Relaxed structures from a DFT study of the gas-phase reaction C6H5NH2 + Si(O)(OSiH3)2 → Si(OH)(OSiH3)2(NHC6H5); second reactant: a molecular model of a silanone, surface modeled: silica

They can include metastable forms and fragments. Learned potentials proposed many of the starting structures.

A free molecule (6 C, 13 H, 1 N, 3 O and 3 Si atoms, singlet), relaxed in ωB97X-D3(BJ):
26
pbc="F F F"
O 0.431 -0.158 -3.51
H 1.175 -0.197 -4.117
Si 0.743 -0.299 -1.913
N -0.6 0.459 -1.169
H -1.28 0.904 -1.765
C -0.893 0.498 0.197
C -2.097 1.059 0.652
H -2.806 1.465 -0.077
C -2.393 1.099 2.012
H -3.338 1.542 2.341
C -1.5 0.578 2.952
H -1.736 0.608 4.018
C -0.301 0.022 2.506
H 0.414 -0.388 3.225
C 0.006 -0.02 1.145
H 0.955 -0.46 0.827
O 2.157 0.41 -1.541
Si 2.702 1.676 -0.647
H 1.601 2.633 -0.377
H 3.254 1.176 0.637
H 3.778 2.352 -1.413
O 0.875 -1.846 -1.443
Si -0.08 -3.009 -0.782
H -1.482 -2.537 -0.677
H -0.023 -4.213 -1.648
H 0.437 -3.352 0.566

The reactants' complex (6 C, 13 H, 1 N, 3 O and 3 Si atoms, singlet), relaxed in ωB97X-D3(BJ):
26
pbc="F F F"
N -0.438 0.836 0.983
H -0.605 1.823 0.801
H -0.618 0.663 1.97
C -1.287 -0.005 0.147
C -1.912 0.546 -0.968
H -1.806 1.611 -1.192
C -2.66 -0.284 -1.805
H -3.152 0.139 -2.685
C -2.773 -1.646 -1.52
H -3.357 -2.294 -2.179
C -2.13 -2.181 -0.402
H -2.202 -3.251 -0.188
C -1.374 -1.365 0.438
H -0.809 -1.774 1.279
O 1.661 -0.945 1.363
Si 1.438 0.427 0.727
O 1.487 0.69 -0.882
Si 1.492 -0.361 -2.152
H 0.547 -1.482 -1.929
H 2.859 -0.893 -2.376
H 1.064 0.407 -3.35
O 2.023 1.785 1.436
Si 2.938 1.851 2.809
H 2.153 1.361 3.972
H 4.184 1.062 2.671
H 3.276 3.281 3.031
